Relaxed structures: Fm-3m K2O(111) on I4/mmm Sr2TiO4(001)

5 cells of K2O(111) on 6 of Sr2TiO4(001), with [1-21] along [010]; the film is strained by +4.0% and +0.1% in the plane and −1.9% along its normal. The learned potential PET-MAD placed the film on the substrate, for up to three pairs of terminations. DFT then relaxed up to 6 Å on each side of the interface, with the rest of the substrate held and the rest of the film rigid, and the same atoms of each slab alone.

The interface (50 K, 97 O, 36 Sr and 18 Ti atoms), relaxed in r2SCAN+rVV10:
201
Lattice="-7.7626 0 0 -3.8813 -11.6439 0 0 0 50.4" pbc="T T F"
O -7.769 -7.764 7.688
O -3.888 -7.764 7.688
O -7.769 -3.882 7.688
O -3.888 -3.882 7.688
O -3.888 -0.001 7.688
O -0.007 -0.001 7.688
Sr -9.698 -9.698 7.854
Sr -5.817 -9.698 7.854
Sr -9.698 -5.816 7.854
Sr -5.817 -5.816 7.854
Sr -5.817 -1.935 7.854
Sr -1.936 -1.935 7.854
Ti -11.642 -11.64 9.628
Ti -7.76 -11.64 9.628
O -7.766 -9.702 9.639
O -3.884 -9.702 9.639
O -9.707 -7.761 9.641
Ti -7.76 -7.759 9.628
O -5.825 -7.761 9.641
Ti -3.879 -7.759 9.628
O -7.766 -5.821 9.639
O -3.884 -5.821 9.639
Ti -7.76 -3.877 9.628
O -5.825 -3.88 9.641
Ti -3.879 -3.877 9.628
O -1.944 -3.88 9.641
O -7.766 -1.94 9.639
O -3.884 -1.94 9.639
O -5.825 0.001 9.641
O -1.944 0.001 9.641
Sr -9.702 -9.7 11.486
Sr -5.82 -9.7 11.486
Sr -5.82 -5.819 11.486
Sr -1.939 -5.819 11.486
Sr -5.82 -1.938 11.486
Sr -1.939 -1.938 11.486
O -7.768 -7.762 11.641
O -3.886 -7.762 11.641
O -7.768 -3.881 11.641
O -3.886 -3.881 11.641
O -3.886 0.001 11.641
O -0.005 0.001 11.641
O -9.703 -9.703 13.954
O -5.822 -9.703 13.954
O -5.822 -5.822 13.954
O -1.941 -5.822 13.954
O -5.822 -1.941 13.954
O -1.941 -1.941 13.954
Sr -7.763 -7.763 14.113
Sr -3.881 -7.763 14.113
Sr -7.763 -3.881 14.113
Sr -3.881 -3.881 14.113
Sr -3.881 0 14.113
Sr 0 0 14.113
Ti -9.703 -9.703 15.943
O -7.763 -9.703 15.943
Ti -5.822 -9.703 15.943
O -3.881 -9.703 15.943
O -9.703 -7.763 15.943
O -5.822 -7.763 15.943
O -7.763 -5.822 15.943
Ti -5.822 -5.822 15.943
O -3.881 -5.822 15.943
Ti -1.941 -5.822 15.943
O -5.822 -3.881 15.943
O -1.941 -3.881 15.943
O -7.763 -1.941 15.943
Ti -5.822 -1.941 15.943
O -3.881 -1.941 15.943
Ti -1.941 -1.941 15.943
O -5.822 0 15.943
O -1.941 0 15.943
Sr -7.763 -7.763 17.774
Sr -3.881 -7.763 17.774
Sr -7.763 -3.881 17.774
Sr -3.881 -3.881 17.774
Sr -3.881 0 17.774
Sr 0 0 17.774
O -9.703 -9.703 17.933
O -5.822 -9.703 17.933
O -5.822 -5.822 17.933
O -1.941 -5.822 17.933
O -5.822 -1.941 17.933
O -1.941 -1.941 17.933
O -7.744 -7.761 20.233
O -3.906 -7.784 20.244
O -7.788 -3.862 20.244
O -3.863 -3.888 20.233
O -3.868 -0.001 20.237
O -0.01 -0.002 20.257
Sr -9.724 -9.731 20.39
Sr -5.791 -9.714 20.406
Sr -9.699 -5.822 20.387
Sr -5.817 -5.822 20.387
Sr -5.843 -1.915 20.391
Sr -1.909 -1.933 20.406
O -9.7 -11.643 22.227
O -7.756 -9.703 22.222
O -9.703 -7.772 22.201
Ti -7.745 -7.761 22.199
Ti -3.884 -7.779 22.244
O -7.761 -5.824 22.209
O -3.874 -5.823 22.211
Ti -7.765 -3.866 22.245
O -5.822 -3.881 22.201
Ti -3.864 -3.885 22.2
O -3.881 -1.944 22.219
Ti -3.832 -0.001 22.211
O -3.871 -9.705 22.276
O -5.822 -7.752 22.26
O -1.941 -3.887 22.261
O -7.746 -1.942 22.277
O -1.934 -0.005 22.252
Ti -0.03 -0.001 22.321
Sr -9.62 -9.773 23.937
Sr -5.739 -1.871 23.938
Sr -9.675 -5.913 23.992
Sr -5.794 -5.733 23.992
Sr -5.893 -9.582 24.249
O -7.821 -7.751 24.18
O -3.856 -7.708 24.198
O -7.738 -3.942 24.198
O -3.94 -3.894 24.181
Sr -2.013 -2.062 24.249
O -3.91 -0.003 24.171
O -7.738 -0.001 24.252
K -3.434 -8.748 26.496
K -7.316 -2.9 26.495
K -7.413 -7.088 26.637
K -3.53 -4.56 26.637
K -3.5 -0.002 26.663
O -5.954 -9.339 26.851
O -2.072 -2.308 26.851
K -0.504 -0.002 27.034
O -9.9 -6.848 27.572
O -6.019 -4.8 27.572
O -5.838 -0.003 27.581
K -8.655 -9.348 28.311
K -4.776 -2.302 28.311
K -4.766 -6.919 28.376
K -8.646 -4.728 28.375
K -5.882 -9.527 29.907
K -2.002 -2.121 29.907
K -6.103 -0.003 30.121
K -9.858 -6.992 30.185
K -5.977 -4.655 30.186
O -8.515 -9.303 30.948
O -4.634 -2.345 30.947
O -4.686 -7.047 30.994
O -8.567 -4.6 30.994
O -0.835 -0.002 31.041
K -3.376 -9.317 31.859
K -7.257 -6.988 31.859
K -3.376 -4.659 31.859
K -7.257 -2.33 31.859
K -3.376 -0.001 31.859
K -8.545 -9.317 33.665
K -4.664 -6.988 33.665
K -8.545 -4.659 33.665
K -4.664 -2.33 33.665
K -0.782 -0.002 33.665
O -3.373 -9.318 34.557
O -7.255 -6.989 34.557
O -3.373 -4.66 34.557
O -7.255 -2.332 34.557
O -3.373 -0.003 34.557
K -5.964 -9.317 35.446
K -9.845 -6.988 35.446
K -5.964 -4.659 35.446
K -2.082 -2.33 35.446
K -5.964 -0.001 35.446
K -3.37 -9.317 37.252
K -7.251 -6.988 37.252
K -3.37 -4.659 37.252
K -7.251 -2.33 37.252
K -3.37 -0.002 37.252
O -5.946 -9.32 38.126
O -9.828 -6.991 38.126
O -5.946 -4.662 38.126
O -2.065 -2.334 38.126
O -5.946 -0.005 38.126
K -8.532 -9.318 39.004
K -4.651 -6.989 39.004
K -8.532 -4.66 39.004
K -4.651 -2.331 39.004
K -0.77 -0.003 39.004
K -5.898 -9.316 40.817
K -9.78 -6.987 40.817
K -5.898 -4.658 40.817
K -2.017 -2.329 40.817
K -5.898 -0.001 40.817
O -8.501 -9.318 41.695
O -4.62 -6.989 41.695
O -8.501 -4.66 41.695
O -4.62 -2.332 41.695
O -0.739 -0.003 41.695
K -3.287 -9.319 42.712
K -7.168 -6.99 42.712
K -3.287 -4.661 42.712
K -7.168 -2.332 42.712
K -3.287 -0.004 42.712

The strained slab of Fm-3m K2O(111) alone (50 K and 25 O atoms), relaxed in r2SCAN+rVV10:
75
Lattice="-7.7626 0 0 -3.8813 -11.6439 0 0 0 30.24" pbc="T T F"
K -3.473 -9.315 7.013
K -7.351 -6.994 7.014
K -3.472 -4.665 7.012
K -7.353 -2.327 7.014
K -3.473 -0.007 7.014
O -6.022 -9.318 7.976
O -9.903 -6.992 7.976
O -6.019 -4.664 7.977
O -2.14 -2.332 7.977
O -6.022 -0.006 7.977
K -8.616 -9.32 8.846
K -4.733 -6.989 8.849
K -8.613 -4.661 8.843
K -4.731 -2.336 8.847
K -0.852 -0.001 8.847
K -5.982 -9.316 10.661
K -9.862 -6.987 10.66
K -5.982 -4.659 10.662
K -2.099 -2.331 10.66
K -5.981 -0.003 10.661
O -8.563 -9.316 11.542
O -4.682 -6.987 11.543
O -8.563 -4.659 11.541
O -4.682 -2.33 11.543
O -0.801 0 11.542
K -3.379 -9.314 12.428
K -7.26 -6.986 12.428
K -3.379 -4.657 12.428
K -7.26 -2.328 12.428
K -3.379 0.001 12.428
K -8.548 -9.314 14.234
K -4.667 -6.986 14.234
K -8.548 -4.657 14.234
K -4.667 -2.328 14.234
K -0.785 0.001 14.234
O -3.376 -9.315 15.126
O -7.258 -6.987 15.126
O -3.376 -4.658 15.126
O -7.258 -2.329 15.126
O -3.376 0 15.126
K -5.967 -9.314 16.015
K -9.848 -6.986 16.015
K -5.967 -4.657 16.015
K -2.085 -2.328 16.015
K -5.967 0.001 16.015
K -3.373 -9.314 17.821
K -7.254 -6.986 17.821
K -3.373 -4.657 17.821
K -7.254 -2.328 17.821
K -3.373 0.001 17.821
O -5.949 -9.318 18.695
O -9.831 -6.989 18.695
O -5.949 -4.66 18.695
O -2.068 -2.331 18.695
O -5.949 -0.002 18.695
K -8.535 -9.315 19.573
K -4.654 -6.987 19.573
K -8.535 -4.658 19.573
K -4.654 -2.329 19.573
K -0.773 0 19.573
K -9.783 -11.642 21.386
K -5.901 -9.313 21.386
K -9.783 -6.985 21.386
K -5.901 -4.656 21.386
K -2.02 -2.327 21.386
O -8.504 -9.316 22.264
O -4.623 -6.987 22.264
O -8.504 -4.658 22.264
O -4.623 -2.329 22.264
O -0.742 0 22.264
K -3.29 -9.316 23.281
K -7.171 -6.987 23.281
K -3.29 -4.659 23.281
K -7.171 -2.33 23.281
K -3.29 -0.001 23.281
